Relaxed surfaces of LiAgCo2O4 (P63/mmc)

Miller indices refer to the conventional cell with roughly a = 2.8 Å, c = 21.6 Å. A slab's termination, or an adsorbate's site, needn't be the most stable one. Unless it was free, the lattice is the bulk crystal's, which may come from another functional.

A (10-10) slab (10 Ag, 20 Co, 10 Li and 40 O atoms), relaxed in r2SCAN+U:
80
Lattice="2.8385 0 0 0 21.5907 0 0 0 29.1492" pbc="T T F"
Ag 0 16.193 7.173
O 0 14.116 7.341
O 0 18.271 7.341
Co 1.419 13.238 8.151
Co 1.419 19.148 8.151
O 0 12.144 8.921
O 0 20.242 8.921
Ag 1.419 16.193 9.637
Li 1.419 10.829 9.671
Li 1.419 21.557 9.671
O 1.419 14.083 9.777
O 1.419 18.303 9.777
O 0 1.248 10.497
O 0 9.547 10.497
Co 0 13.12 10.567
Co 0 19.266 10.567
Co 1.419 2.21 11.256
Co 1.419 8.586 11.256
O 1.419 12.111 11.393
O 1.419 20.275 11.393
O 0 3.286 11.981
Ag 0 5.398 11.958
O 0 7.509 11.981
Li 0 10.833 12.06
Li 0 21.553 12.06
O 0 14.092 12.213
Ag 0 16.193 12.16
O 0 18.294 12.213
O 1.419 1.331 12.877
O 1.419 9.465 12.877
Co 1.419 13.129 13.021
Co 1.419 19.257 13.021
Co 0 2.346 13.675
Co 0 8.45 13.675
O 0 12.112 13.848
O 0 20.274 13.848
O 1.419 3.303 14.484
Ag 1.419 5.398 14.479
O 1.419 7.492 14.484
Li 1.419 0 14.575
Li 1.419 10.795 14.575
O 1.419 14.098 14.665
Ag 1.419 16.193 14.67
O 1.419 18.288 14.665
O 0 1.317 15.301
O 0 9.478 15.301
Co 0 13.141 15.474
Co 0 19.245 15.474
Co 1.419 2.334 16.128
Co 1.419 8.461 16.128
O 1.419 12.126 16.272
O 1.419 20.26 16.272
O 0 3.296 16.936
O 0 7.499 16.936
Ag 0 5.398 16.989
Li 0 0.038 17.089
Li 0 10.758 17.089
O 0 14.081 17.169
Ag 0 16.193 17.191
O 0 18.305 17.169
O 1.419 1.316 17.756
O 1.419 9.48 17.756
Co 1.419 13.005 17.893
Co 1.419 19.381 17.893
Co 0 2.325 18.582
Co 0 8.471 18.582
O 0 12.043 18.653
O 0 20.343 18.653
O 1.419 3.288 19.373
O 1.419 7.507 19.373
Li 1.419 0.034 19.478
Ag 1.419 5.398 19.512
Li 1.419 10.762 19.478
O 0 1.349 20.228
O 0 9.447 20.228
Co 1.419 2.443 20.999
Co 1.419 8.353 20.999
O 0 3.32 21.808
O 0 7.475 21.808
Ag 0 5.398 21.976

A (0001) slab (4 Ag, 8 Co, 4 Li and 16 O atoms), relaxed in r2SCAN+U:
32
Lattice="2.8385 0 0 0 4.9164 0 0 0 35.9907" pbc="T T F"
Li 0 4.892 7.605
O 1.419 0.794 8.482
O 0 3.299 8.535
Co 0 1.654 9.5
Co 1.419 4.088 9.543
O 0 0.017 10.497
O 1.419 2.445 10.483
Ag 0 0.004 12.599
Ag 1.419 2.458 12.595
O 0 0.001 14.704
O 1.419 2.46 14.704
Co 0 1.64 15.671
Co 1.419 4.098 15.671
O 1.419 0.821 16.688
O 0 3.279 16.688
Li 0 0 17.995
Li 1.419 2.458 17.995
O 0 1.637 19.303
O 1.419 4.096 19.303
Co 1.419 0.818 20.32
Co 0 3.276 20.32
O 1.419 2.457 21.287
O 0 4.914 21.287
Ag 0 0 23.396
Ag 1.419 2.454 23.392
O 0 0.013 25.508
O 1.419 2.441 25.493
Co 0 3.287 26.447
Co 1.419 0.804 26.49
O 0 1.664 27.509
O 1.419 4.075 27.456
Li 1.419 2.483 28.386

A (10-11) slab (10 Ag, 20 Co, 10 Li and 40 O atoms), relaxed in r2SCAN+U with the first 35 atoms held:
80
Lattice="2.8385 0 0 1.4192 21.7302 0 0 0 28.3101" pbc="T T F"
O 1.419 0.65 11.453
Li 2.838 10.17 11.713
O 1.419 19.69 11.972
O 2.838 13.439 12.085
Ag 2.838 15.533 12.323
Co 2.838 1.567 12.383
O 1.419 8.779 12.379
O 2.838 17.627 12.562
Co 1.419 12.386 12.79
Li 2.838 20.896 12.934
Co 2.838 7.676 13.078
O 1.419 2.435 13.306
Ag 1.419 4.529 13.544
O 2.838 11.283 13.489
Co 1.419 18.495 13.485
O 1.419 6.623 13.783
O 2.838 0.372 13.896
Li 1.419 9.892 14.155
O 2.838 19.412 14.414
O 1.419 13.161 14.527
Co 1.419 1.289 14.825
O 2.838 8.501 14.821
Ag 1.419 15.255 14.766
O 1.419 17.349 15.004
Co 2.838 12.108 15.232
Li 1.419 20.618 15.376
Co 1.419 7.398 15.52
O 2.838 2.157 15.748
O 1.419 11.005 15.931
Co 2.838 18.217 15.928
Ag 2.838 4.251 15.987
O 2.838 6.345 16.225
O 1.419 0.093 16.338
Li 2.838 9.614 16.597
O 1.419 19.134 16.857
O 2.838 13.914 7.247
Ag 2.838 15.984 7.333
O 2.838 18.045 7.725
Co 1.419 12.96 7.972
Li 2.838 21.55 8.491
O 2.838 11.804 8.628
Co 1.419 18.829 8.611
O 2.838 0.868 9.072
Li 1.419 10.422 9.314
O 2.838 19.905 9.447
O 1.419 13.661 9.663
Ag 1.419 15.771 9.81
Co 1.419 1.768 9.966
O 2.838 9.072 10.003
O 1.419 17.874 10.173
Co 2.838 12.623 10.36
Li 1.419 21.093 10.558
Co 1.419 8.052 10.678
O 2.838 2.719 10.809
Ag 2.838 4.824 11.048
O 1.419 11.539 11.071
Co 2.838 18.759 11.055
O 2.838 6.916 11.296
O 2.838 12.866 17.002
O 1.419 8.246 17.225
Co 2.838 1.023 17.27
Ag 2.838 14.967 17.251
O 2.838 17.039 17.424
Co 1.419 11.735 17.63
Co 2.838 7.165 17.954
O 1.419 1.931 18.14
O 2.838 10.714 18.301
Co 1.419 18.008 18.333
Li 2.838 20.398 18.3
Ag 1.419 4.013 18.515
O 1.419 6.13 18.649
O 1.419 21.687 18.838
Li 1.419 9.366 19.024
O 2.838 18.758 19.2
Co 1.419 0.967 19.698
O 2.838 7.99 19.672
Co 1.419 6.831 20.344
O 2.838 1.775 20.579
Ag 2.838 3.809 20.974
O 2.838 5.886 21.069

A (10-12) slab (10 Ag, 20 Co, 10 Li and 40 O atoms), relaxed in r2SCAN+U:
80
Lattice="2.8385 0 0 0 22.1434 0 0 0 27.32" pbc="T T F"
O 0 13.648 7.279
Ag 0 15.703 7.532
O 0 0.381 7.82
Co 1.419 12.627 7.9
O 0 17.705 8.125
O 0 11.408 8.429
Co 1.419 1.181 8.672
Li 1.419 9.951 8.892
Li 0 21.122 9.046
Co 1.419 18.412 9.072
O 0 8.547 9.425
O 0 2.108 9.641
O 1.419 13.137 9.662
Ag 0 4.168 9.999
Co 1.419 7.441 9.958
Ag 1.419 15.237 9.958
O 0 19.392 10.019
O 1.419 22.129 10.089
Co 0 12.026 10.239
O 0 6.238 10.437
O 1.419 17.298 10.519
O 1.419 10.868 10.829
Co 0 0.825 11.069
Li 0 9.464 11.224
Li 1.419 20.481 11.289
Co 0 18.084 11.485
O 1.419 7.956 11.73
O 1.419 1.567 12.083
O 0 12.633 12.053
Co 0 6.79 12.289
Ag 0 14.711 12.422
O 0 21.585 12.416
Ag 1.419 3.628 12.452
O 1.419 18.9 12.506
Co 1.419 11.513 12.636
O 1.419 5.68 12.873
O 0 16.784 12.86
O 0 10.338 13.217
Co 1.419 0.244 13.444
Li 1.419 8.889 13.66
Li 0 19.96 13.66
Co 1.419 17.533 13.876
O 0 7.439 14.103
O 1.419 12.097 14.447
O 0 0.993 14.46
Co 1.419 6.264 14.684
O 1.419 21.021 14.814
Ag 0 3.066 14.898
Ag 1.419 14.149 14.868
O 0 18.336 14.904
Co 0 10.987 15.031
O 1.419 16.21 15.237
O 0 5.145 15.267
O 1.419 9.822 15.59
Co 0 21.836 15.835
Li 1.419 19.439 16.031
Li 0 8.313 16.096
Co 0 16.952 16.251
O 1.419 6.909 16.491
O 1.419 0.48 16.801
O 0 11.539 16.883
Co 0 5.751 17.081
O 1.419 17.792 17.231
Ag 0 13.609 17.321
O 0 20.528 17.301
Ag 1.419 2.54 17.362
Co 1.419 10.336 17.362
O 1.419 4.641 17.658
O 0 15.669 17.679
O 0 9.23 17.895
Co 1.419 21.508 18.248
Li 0 18.799 18.274
Li 1.419 7.826 18.428
Co 1.419 16.596 18.648
O 0 6.369 18.89
O 0 0.072 19.195
Co 1.419 5.15 19.42
O 0 17.396 19.5
Ag 0 2.074 19.788
O 0 4.13 20.041
